Relaxed structures from a DFT study of a Ge vacancy near the interface of pseudomorphic Si0.5Ge0.5 on Si(001)

They can include metastable forms and reference structures, such as a clean host or a free molecule. Learned potentials proposed many of the starting structures, and made any amorphous part.

A periodic cell (Ge59Si180), relaxed in HSE06:
239
Lattice="12.174 0 0 0 12.174 0 0 0 33.1968" pbc="T T T"
Ge 7.909 0.595 0.694
Si 11.592 1.818 0.679
Si 3.046 3.023 0.735
Si 6.671 4.269 0.674
Ge 10.341 5.47 0.667
Ge 1.837 6.668 0.716
Si 5.465 7.969 0.681
Ge 9.115 9.164 0.702
Ge 0.632 10.312 0.7
Si 4.271 11.572 0.729
Ge 0.027 0.019 2.115
Si 3.654 1.207 2.112
Ge 7.25 2.455 2.109
Ge 10.998 3.63 2.103
Si 2.42 4.817 2.117
Ge 6.071 6.119 2.051
Ge 9.782 7.317 2.128
Si 1.236 8.498 2.122
Si 4.9 9.76 2.094
Si 8.476 10.96 2.131
Si 1.87 0.609 3.515
Si 5.445 1.79 3.518
Ge 9.124 3.051 3.524
Si 0.631 4.259 3.521
Ge 4.235 5.48 3.509
Ge 7.888 6.747 3.53
Si 11.639 7.879 3.503
Ge 3.071 9.139 3.507
Si 6.68 10.361 3.518
Ge 10.315 11.557 3.509
Ge 1.23 2.425 4.939
Ge 4.88 3.621 4.947
Si 0.033 6.077 4.877
Si 3.655 7.305 4.921
Si 7.281 8.573 4.922
Ge 10.988 9.688 4.895
Si 2.48 10.992 4.896
Si 6.07 12.17 4.899
Ge 9.72 1.217 4.989
Ge 8.488 4.892 4.96
Si 7.837 0.622 6.321
Ge 10.389 5.521 6.319
Ge 1.843 6.655 6.323
Ge 5.474 7.906 6.33
Ge 9.127 9.106 6.341
Ge 0.656 10.382 6.302
Si 4.263 11.594 6.287
Si 11.578 1.818 6.366
Si 3.05 3.055 6.358
Si 6.698 4.224 6.372
Si 0.027 0 7.724
Ge 3.66 1.224 7.748
Si 7.269 2.407 7.726
Si 10.975 3.666 7.667
Si 2.463 4.832 7.745
Ge 4.851 9.795 7.739
Ge 8.558 11.021 7.732
Ge 6.082 6.039 7.792
Si 9.722 7.293 7.779
Ge 1.202 8.513 7.758
Si 1.785 0.641 9.13
Ge 9.175 2.985 9.062
Ge 0.6 4.223 9.127
Si 10.423 11.583 9.124
Si 5.487 1.869 9.161
Si 4.217 5.433 9.174
Si 7.939 6.671 9.157
Ge 11.526 7.906 9.225
Ge 3.015 9.181 9.217
Ge 6.729 10.381 9.174
Si 0.854 2.293 10.525
Ge 8.495 4.797 10.527
Si 2.42 11.079 10.548
Ge 6.273 0.123 10.593
Ge 10.238 1.335 10.551
Si 4.685 3.588 10.551
Si 0.006 6.029 10.576
Ge 3.636 7.271 10.597
Ge 7.338 8.491 10.581
Si 10.943 9.806 10.564
Si 2.776 2.999 11.926
Ge 4.291 11.672 11.942
Si 8.229 0.679 11.982
Ge 6.593 4.159 11.951
Ge 10.432 5.178 11.982
Si 1.76 6.713 11.977
Si 5.491 7.883 11.971
Si 9.186 9.113 11.969
Ge 0.518 10.681 11.973
Si 3.598 1.298 13.343
Ge 9.747 7.179 13.344
Ge 1.157 8.649 13.318
Ge 4.893 9.753 13.324
Si 8.631 10.963 13.347
Si 11.995 0.449 13.432
Si 7.381 2.39 13.371
Ge 11.106 3.15 13.443
Si 2.363 4.869 13.352
Ge 6.048 6.052 13.401
Ge 5.478 1.834 14.744
Ge 6.757 10.399 14.74
Ge 1.794 0.661 14.764
Si 9.125 3.024 14.807
Si 0.618 4.224 14.779
Si 4.185 5.437 14.768
Si 7.915 6.633 14.774
Ge 11.536 7.949 14.792
Ge 3.049 9.104 14.769
Si 10.366 11.602 14.79
Si 6.068 0.006 16.18
Ge 9.673 1.199 16.231
Si 4.874 3.674 16.163
Si 8.537 4.854 16.165
Ge 12.17 6.059 16.18
Si 3.638 7.251 16.162
Ge 7.327 8.494 16.156
Si 10.947 9.792 16.185
Ge 2.411 10.958 16.194
Ge 1.262 2.488 16.261
Si 6.7 4.266 17.525
Si 5.452 7.892 17.529
Si 7.84 0.592 17.606
Si 11.551 1.833 17.59
Si 3.12 3.065 17.609
Si 10.32 5.465 17.568
Si 1.846 6.684 17.567
Si 9.147 9.151 17.56
Si 0.572 10.346 17.58
Si 4.272 11.574 17.562
Si 12.162 0.004 18.937
Si 3.674 1.214 18.942
Si 7.279 2.45 18.926
Si 10.942 3.654 18.94
Si 2.457 4.878 18.946
Si 6.089 6.086 18.903
Si 9.743 7.312 18.913
Si 1.21 8.512 18.917
Si 4.861 9.724 18.9
Si 8.497 10.945 18.938
Si 1.827 0.61 20.282
Si 5.48 1.832 20.309
Si 9.113 3.044 20.288
Si 0.611 4.262 20.282
Si 4.279 5.487 20.295
Si 7.911 6.703 20.269
Si 11.565 7.904 20.282
Si 3.038 9.13 20.272
Si 6.677 10.327 20.286
Si 10.331 11.567 20.288
Si 9.727 1.218 21.647
Si 1.215 2.435 21.641
Si 8.514 4.877 21.638
Si 0.001 6.084 21.646
Si 3.656 7.313 21.644
Si 7.298 8.513 21.647
Si 10.951 9.736 21.637
Si 2.434 10.955 21.638
Si 6.087 12.165 21.645
Si 4.867 3.659 21.658
Si 7.909 0.601 23.008
Si 11.56 1.827 22.998
Si 3.037 3.047 23.005
Si 6.697 4.265 23.009
Si 10.344 5.477 22.999
Si 1.828 6.697 23.001
Si 5.476 7.913 23.01
Si 9.128 9.126 23.001
Si 0.604 10.348 22.996
Si 4.258 11.565 23.001
Si 12.17 0 24.357
Si 3.649 1.219 24.358
Si 7.304 2.433 24.361
Si 10.953 3.652 24.36
Si 2.431 4.872 24.364
Si 6.084 6.087 24.369
Si 9.738 7.302 24.362
Si 1.215 8.524 24.358
Si 4.869 9.741 24.363
Si 8.522 10.951 24.364
Si 1.823 0.612 25.716
Si 5.476 1.825 25.717
Si 9.131 3.039 25.721
Si 0.604 4.266 25.72
Si 4.258 5.475 25.723
Si 7.914 6.693 25.724
Si 11.564 7.914 25.721
Si 3.041 9.132 25.717
Si 6.694 10.345 25.722
Si 10.347 11.564 25.722
Si 6.086 -0.001 27.076
Si 9.74 1.216 27.083
Si 1.217 2.439 27.077
Si 4.87 3.649 27.08
Si 8.522 4.864 27.082
Si 12.171 6.09 27.083
Si 3.647 7.304 27.076
Si 7.303 8.519 27.081
Si 10.955 9.74 27.083
Si 2.434 10.96 27.073
Si 7.909 0.607 28.437
Si 11.57 1.827 28.439
Si 3.044 3.046 28.437
Si 6.696 4.253 28.441
Si 10.347 5.476 28.442
Si 1.825 6.7 28.441
Si 5.474 7.906 28.432
Si 9.127 9.132 28.442
Si 0.612 10.354 28.434
Si 4.258 11.567 28.433
Si 0.014 0.004 29.799
Si 3.651 1.218 29.795
Si 7.299 2.426 29.805
Si 10.96 3.65 29.802
Si 2.439 4.873 29.797
Si 6.08 6.08 29.794
Si 9.731 7.301 29.798
Si 1.218 8.532 29.796
Si 4.868 9.735 29.783
Si 8.52 10.961 29.8
Si 11.562 7.918 31.144
Si 6.684 10.349 31.147
Si 10.358 11.573 31.147
Si 1.84 0.607 31.17
Si 5.466 1.827 31.165
Si 9.131 3.034 31.156
Si 0.621 4.253 31.156
Si 4.261 5.478 31.168
Si 7.899 6.693 31.154
Si 3.05 9.135 31.153
Si 9.77 1.219 32.518
Si 1.239 2.436 32.533
Si 4.846 3.648 32.537
Si 8.483 4.852 32.5
Si 0.007 6.09 32.484
Si 3.67 7.319 32.515
Si 7.279 8.523 32.505
Si 10.958 9.746 32.495
Si 2.479 10.959 32.526
Si 6.057 12.163 32.512

A periodic cell (Ge59Si180, charge -2), relaxed in HSE06:
239
Lattice="12.174 0 0 0 12.174 0 0 0 33.1968" pbc="T T T"
Ge 7.911 0.577 0.71
Si 11.595 1.797 0.692
Si 6.676 4.247 0.688
Ge 10.35 5.451 0.685
Ge 1.842 6.645 0.741
Si 5.471 7.947 0.709
Ge 9.123 9.14 0.724
Ge 0.633 10.286 0.726
Si 3.047 3 0.75
Si 4.27 11.548 0.751
Si 3.654 1.185 2.135
Ge 7.253 2.434 2.133
Ge 11.002 3.605 2.122
Si 2.425 4.787 2.144
Ge 6.082 6.088 2.078
Si 4.893 9.735 2.127
Si 8.485 10.94 2.149
Ge 0.028 12.172 2.137
Ge 9.796 7.292 2.159
Si 1.234 8.466 2.156
Si 1.869 0.584 3.544
Si 5.446 1.766 3.543
Si 0.634 4.225 3.55
Ge 4.247 5.439 3.538
Si 6.689 10.336 3.534
Ge 10.322 11.527 3.54
Ge 9.134 3.012 3.552
Ge 7.911 6.694 3.561
Si 11.647 7.842 3.558
Ge 3.062 9.106 3.554
Si 0.031 6.02 4.933
Si 7.293 8.533 4.92
Ge 11.002 9.668 4.942
Si 2.469 10.971 4.938
Si 6.084 12.146 4.92
Ge 9.734 1.183 5.03
Ge 1.228 2.395 4.978
Ge 4.889 3.585 4.995
Ge 8.515 4.837 5.011
Si 3.646 7.251 4.957
Ge 5.489 7.865 6.322
Si 4.274 11.569 6.301
Si 7.847 0.588 6.355
Si 11.588 1.775 6.424
Si 3.046 3.026 6.397
Si 6.726 4.164 6.422
Ge 10.414 5.415 6.412
Ge 1.842 6.583 6.385
Ge 9.125 9.055 6.356
Ge 0.651 10.387 6.38
Ge 4.86 9.747 7.723
Ge 8.557 10.966 7.745
Si 0.016 0.004 7.842
Ge 3.665 1.19 7.765
Si 7.328 2.361 7.804
Si 11.013 3.561 7.814
Si 2.435 4.753 7.847
Ge 6.096 6.012 7.792
Si 9.729 7.237 7.789
Ge 1.203 8.473 7.776
Si 1.839 0.621 9.202
Si 5.493 1.843 9.164
Ge 9.223 2.862 9.23
Si 4.247 5.411 9.18
Si 7.946 6.636 9.167
Ge 11.531 7.833 9.227
Ge 3.042 9.125 9.2
Ge 6.708 10.345 9.175
Si 10.365 11.526 9.182
Ge 0.632 4.053 9.331
Si 2.389 10.978 10.529
Ge 6.112 0.049 10.596
Si 4.834 3.619 10.557
Ge 8.561 4.795 10.552
Si 0.045 5.994 10.603
Ge 3.658 7.242 10.601
Ge 7.336 8.464 10.585
Si 10.94 9.724 10.553
Ge 9.997 1.071 10.82
Si 1.152 2.166 10.852
Ge 0.476 10.693 11.925
Si 7.965 0.578 11.997
Si 3.034 3.059 11.959
Ge 6.679 4.188 11.97
Ge 10.442 5.276 12.012
Si 1.786 6.719 11.988
Si 5.492 7.883 11.977
Si 9.16 9.134 11.968
Ge 4.188 11.637 11.952
Si 11.896 0.9 12.687
Ge 9.732 7.239 13.349
Ge 1.15 8.677 13.277
Ge 4.875 9.751 13.327
Si 3.639 1.304 13.379
Si 7.369 2.39 13.386
Ge 11.081 3.291 13.415
Si 2.406 4.888 13.362
Ge 6.06 6.067 13.411
Si 8.582 10.96 13.366
Ge 1.605 0.743 14.496
Si 10.467 11.789 14.506
Ge 5.494 1.849 14.77
Si 9.126 3.076 14.784
Si 0.61 4.295 14.76
Si 4.194 5.478 14.783
Si 7.913 6.671 14.781
Ge 11.532 8.023 14.773
Ge 3.017 9.14 14.758
Ge 6.733 10.392 14.754
Si 10.94 9.961 16.029
Ge 9.7 1.209 16.136
Ge 2.346 11.089 16.052
Si 6.077 0.02 16.185
Ge 1.243 2.492 16.169
Si 4.862 3.696 16.165
Si 8.516 4.88 16.153
Ge 0.003 6.128 16.154
Si 3.631 7.299 16.161
Ge 7.315 8.515 16.171
Si 11.546 1.865 17.531
Si 6.688 4.298 17.52
Si 10.321 5.502 17.532
Si 5.44 7.924 17.535
Si 9.184 9.23 17.479
Si 0.556 10.413 17.49
Si 4.22 11.617 17.492
Si 7.877 0.62 17.56
Si 3.078 3.083 17.564
Si 1.837 6.731 17.559
Si 12.156 0.042 18.891
Si 3.659 1.245 18.906
Si 7.287 2.467 18.893
Si 10.939 3.68 18.898
Si 2.442 4.901 18.916
Si 6.075 6.114 18.899
Si 9.75 7.371 18.852
Si 1.195 8.582 18.865
Si 4.829 9.778 18.861
Si 8.507 10.978 18.904
Si 7.918 6.747 20.228
Si 11.563 7.943 20.244
Si 3.019 9.169 20.243
Si 6.667 10.364 20.241
Si 1.817 0.635 20.252
Si 5.476 1.852 20.271
Si 9.116 3.073 20.258
Si 0.6 4.286 20.256
Si 4.261 5.505 20.278
Si 10.336 11.597 20.259
Si 6.084 0.017 21.618
Si 9.727 1.244 21.623
Si 1.209 2.458 21.619
Si 4.864 3.675 21.634
Si 8.516 4.911 21.604
Si 12.169 6.115 21.613
Si 3.639 7.341 21.615
Si 7.287 8.547 21.613
Si 10.947 9.764 21.614
Si 2.425 10.986 21.62
Si 7.908 0.622 22.985
Si 11.558 1.845 22.982
Si 3.034 3.061 22.987
Si 6.697 4.287 22.98
Si 10.343 5.501 22.975
Si 1.82 6.718 22.981
Si 5.468 7.933 22.981
Si 9.12 9.149 22.976
Si 0.6 10.366 22.981
Si 4.256 11.584 22.981
Si 12.166 0.016 24.347
Si 3.647 1.233 24.346
Si 7.303 2.453 24.342
Si 10.951 3.672 24.343
Si 2.427 4.888 24.346
Si 6.079 6.104 24.346
Si 9.731 7.321 24.343
Si 1.209 8.539 24.346
Si 4.865 9.756 24.345
Si 8.518 10.969 24.348
Si 1.822 0.62 25.708
Si 5.477 1.837 25.705
Si 9.13 3.051 25.709
Si 0.603 4.275 25.709
Si 4.256 5.485 25.709
Si 7.909 6.703 25.709
Si 11.558 7.924 25.71
Si 3.039 9.14 25.706
Si 6.692 10.354 25.71
Si 10.344 11.573 25.713
Si 6.085 0.007 27.069
Si 9.737 1.224 27.077
Si 1.215 2.446 27.071
Si 4.868 3.656 27.073
Si 8.518 4.872 27.074
Si 12.168 6.097 27.076
Si 3.646 7.31 27.069
Si 7.301 8.525 27.074
Si 10.952 9.746 27.078
Si 2.433 10.965 27.068
Si 7.909 0.607 28.437
Si 11.57 1.826 28.438
Si 3.045 3.044 28.436
Si 6.695 4.253 28.44
Si 10.345 5.476 28.439
Si 1.825 6.699 28.438
Si 5.474 7.905 28.431
Si 9.126 9.13 28.441
Si 0.613 10.351 28.434
Si 4.26 11.565 28.432
Si 0.013 0 29.802
Si 3.65 1.213 29.799
Si 7.298 2.423 29.809
Si 10.96 3.647 29.803
Si 2.44 4.87 29.8
Si 6.08 6.077 29.799
Si 9.731 7.298 29.803
Si 1.22 8.528 29.8
Si 4.869 9.73 29.788
Si 8.519 10.957 29.805
Si 1.84 0.593 31.178
Si 5.466 1.814 31.174
Si 9.133 3.025 31.162
Si 0.623 4.243 31.162
Si 4.262 5.468 31.177
Si 7.9 6.684 31.164
Si 11.566 7.906 31.152
Si 3.054 9.122 31.165
Si 6.686 10.337 31.159
Si 10.359 11.561 31.155
Si 9.77 1.207 32.528
Si 1.24 2.421 32.542
Si 4.847 3.632 32.549
Si 8.488 4.841 32.513
Si 0.013 6.076 32.498
Si 3.674 7.305 32.535
Si 7.281 8.51 32.524
Si 10.96 9.731 32.509
Si 2.476 10.942 32.543
Si 6.056 12.147 32.528

A periodic cell (Ge59Si180, charge -2, net moment 2 μB), relaxed in HSE06:
239
Lattice="12.174 0 0 0 12.174 0 0 0 33.1968" pbc="T T T"
Ge 7.908 0.597 0.702
Si 11.591 1.818 0.686
Si 3.044 3.023 0.742
Si 6.671 4.268 0.68
Ge 10.342 5.47 0.677
Ge 1.834 6.669 0.725
Si 5.465 7.968 0.692
Ge 9.116 9.163 0.711
Ge 0.629 10.313 0.71
Si 4.269 11.573 0.735
Ge 0.024 0.021 2.127
Si 3.653 1.207 2.122
Ge 7.249 2.456 2.122
Ge 10.997 3.628 2.114
Si 2.416 4.816 2.126
Ge 6.072 6.114 2.062
Ge 9.784 7.317 2.143
Si 1.232 8.497 2.135
Si 4.897 9.763 2.104
Si 8.479 10.961 2.139
Si 1.867 0.614 3.529
Si 5.442 1.79 3.531
Ge 9.125 3.045 3.541
Si 0.63 4.258 3.535
Ge 4.232 5.476 3.518
Ge 7.892 6.736 3.544
Si 11.639 7.88 3.526
Ge 3.064 9.147 3.521
Si 6.681 10.362 3.524
Ge 10.314 11.557 3.527
Si 0.029 6.07 4.898
Si 3.65 7.306 4.926
Si 7.284 8.569 4.922
Ge 10.992 9.694 4.921
Si 2.471 11 4.916
Si 6.077 12.169 4.911
Ge 9.722 1.214 5.014
Ge 1.225 2.426 4.961
Ge 4.87 3.619 4.963
Ge 8.495 4.882 4.983
Si 7.836 0.619 6.345
Ge 1.844 6.655 6.337
Ge 5.474 7.906 6.327
Ge 0.649 10.413 6.342
Si 4.265 11.6 6.294
Si 11.577 1.818 6.397
Si 3.044 3.053 6.383
Si 6.695 4.214 6.383
Ge 10.398 5.489 6.357
Ge 9.12 9.103 6.352
Si 7.279 2.413 7.749
Si 10.977 3.638 7.733
Ge 4.851 9.791 7.735
Si 0.011 0.024 7.79
Ge 3.651 1.213 7.77
Si 2.449 4.833 7.771
Ge 6.084 6.042 7.789
Si 9.722 7.285 7.782
Ge 1.196 8.519 7.763
Ge 8.569 11.014 7.754
Ge 9.174 2.929 9.122
Si 1.788 0.67 9.181
Si 5.487 1.868 9.164
Ge 0.622 4.186 9.185
Si 4.228 5.43 9.174
Si 7.937 6.669 9.157
Ge 11.522 7.902 9.226
Ge 3.02 9.175 9.213
Ge 6.716 10.386 9.176
Si 10.386 11.621 9.18
Ge 8.533 4.814 10.525
Si 2.392 11.052 10.547
Ge 6.212 0.107 10.611
Si 4.751 3.609 10.564
Si 0.009 6.034 10.577
Ge 3.643 7.265 10.596
Ge 7.332 8.495 10.578
Si 10.931 9.798 10.556
Ge 10.205 1.318 10.708
Si 0.947 2.306 10.652
Si 2.88 3.014 11.921
Ge 6.643 4.181 11.948
Ge 4.248 11.65 11.941
Si 8.142 0.671 11.97
Ge 10.425 5.268 12.004
Si 1.782 6.668 11.976
Si 5.492 7.883 11.971
Si 9.163 9.156 11.968
Ge 0.528 10.577 11.979
Si 12.004 0.376 13.283
Si 3.607 1.288 13.347
Ge 11.1 3.192 13.3
Ge 9.727 7.242 13.329
Ge 1.177 8.583 13.303
Ge 4.886 9.748 13.325
Si 8.605 10.991 13.347
Si 7.381 2.401 13.376
Si 2.382 4.844 13.358
Ge 6.054 6.058 13.402
Ge 1.752 0.639 14.7
Ge 5.482 1.837 14.741
Si 0.57 4.236 14.727
Ge 6.752 10.396 14.74
Si 10.4 11.602 14.733
Si 9.164 3.067 14.753
Si 4.189 5.442 14.768
Si 7.918 6.649 14.771
Ge 11.535 7.953 14.785
Ge 3.046 9.092 14.768
Si 8.53 4.85 16.146
Si 6.074 0.011 16.175
Ge 9.698 1.216 16.163
Ge 1.236 2.485 16.194
Si 4.868 3.673 16.159
Ge 0.006 6.058 16.16
Si 3.642 7.252 16.167
Ge 7.321 8.497 16.16
Si 10.941 9.807 16.16
Ge 2.414 10.975 16.165
Si 6.698 4.273 17.515
Si 10.321 5.465 17.545
Si 5.452 7.894 17.534
Si 9.155 9.151 17.549
Si 4.271 11.575 17.548
Si 7.871 0.602 17.566
Si 11.551 1.835 17.558
Si 3.09 3.061 17.571
Si 1.84 6.693 17.561
Si 0.574 10.354 17.555
Si 12.162 0.011 18.915
Si 3.666 1.221 18.918
Si 7.287 2.448 18.901
Si 10.941 3.653 18.917
Si 2.45 4.875 18.926
Si 6.086 6.084 18.902
Si 9.744 7.308 18.899
Si 1.21 8.525 18.904
Si 4.86 9.732 18.895
Si 8.505 10.955 18.916
Si 1.825 0.613 20.266
Si 5.48 1.835 20.283
Si 9.115 3.046 20.271
Si 0.606 4.263 20.267
Si 4.269 5.485 20.283
Si 7.913 6.703 20.26
Si 11.565 7.907 20.27
Si 3.035 9.138 20.265
Si 6.684 10.335 20.271
Si 10.336 11.571 20.272
Si 9.728 1.221 21.634
Si 1.214 2.438 21.629
Si 4.868 3.657 21.644
Si 8.515 4.876 21.628
Si 0.001 6.086 21.634
Si 3.651 7.314 21.632
Si 7.3 8.518 21.635
Si 10.951 9.739 21.626
Si 2.432 10.963 21.63
Si 6.086 12.171 21.63
Si 7.908 0.605 22.996
Si 11.56 1.829 22.989
Si 3.037 3.048 22.994
Si 6.696 4.266 22.998
Si 10.345 5.479 22.99
Si 1.826 6.7 22.993
Si 5.475 7.915 22.997
Si 9.129 9.129 22.992
Si 0.603 10.351 22.988
Si 4.258 11.569 22.991
Si 12.169 0.003 24.352
Si 3.649 1.221 24.352
Si 7.304 2.435 24.355
Si 10.954 3.654 24.353
Si 2.432 4.873 24.355
Si 6.084 6.089 24.359
Si 9.738 7.304 24.355
Si 1.213 8.526 24.352
Si 4.868 9.743 24.353
Si 8.52 10.954 24.356
Si 1.822 0.614 25.711
Si 5.476 1.828 25.713
Si 9.13 3.042 25.716
Si 0.605 4.267 25.715
Si 4.258 5.477 25.717
Si 7.913 6.695 25.718
Si 11.563 7.916 25.717
Si 3.04 9.134 25.711
Si 6.693 10.347 25.716
Si 10.345 11.566 25.717
Si 6.085 0.001 27.073
Si 9.739 1.218 27.081
Si 1.217 2.441 27.074
Si 4.87 3.651 27.077
Si 8.521 4.866 27.079
Si 12.171 6.091 27.08
Si 3.647 7.306 27.072
Si 7.302 8.521 27.077
Si 10.954 9.742 27.08
Si 2.433 10.961 27.07
Si 7.908 0.609 28.437
Si 11.569 1.828 28.438
Si 3.044 3.047 28.437
Si 6.695 4.255 28.441
Si 10.346 5.477 28.44
Si 1.825 6.701 28.44
Si 5.473 7.907 28.431
Si 9.125 9.133 28.441
Si 0.611 10.355 28.433
Si 4.258 11.567 28.432
Si 0.013 0.005 29.8
Si 3.65 1.219 29.796
Si 7.299 2.428 29.806
Si 10.96 3.651 29.802
Si 2.439 4.875 29.799
Si 6.079 6.082 29.796
Si 9.73 7.303 29.799
Si 1.218 8.533 29.797
Si 4.867 9.735 29.785
Si 8.518 10.962 29.802
Si 11.561 7.919 31.146
Si 1.838 0.607 31.173
Si 5.465 1.828 31.168
Si 9.131 3.035 31.159
Si 0.62 4.254 31.159
Si 4.26 5.479 31.172
Si 7.898 6.695 31.159
Si 3.05 9.135 31.157
Si 6.683 10.349 31.151
Si 10.357 11.574 31.15
Si 9.769 1.22 32.523
Si 1.238 2.436 32.538
Si 4.845 3.647 32.542
Si 8.484 4.853 32.507
Si 0.006 6.091 32.489
Si 3.669 7.32 32.523
Si 7.279 8.524 32.513
Si 10.957 9.746 32.5
Si 2.476 10.959 32.532
Si 6.056 12.164 32.517
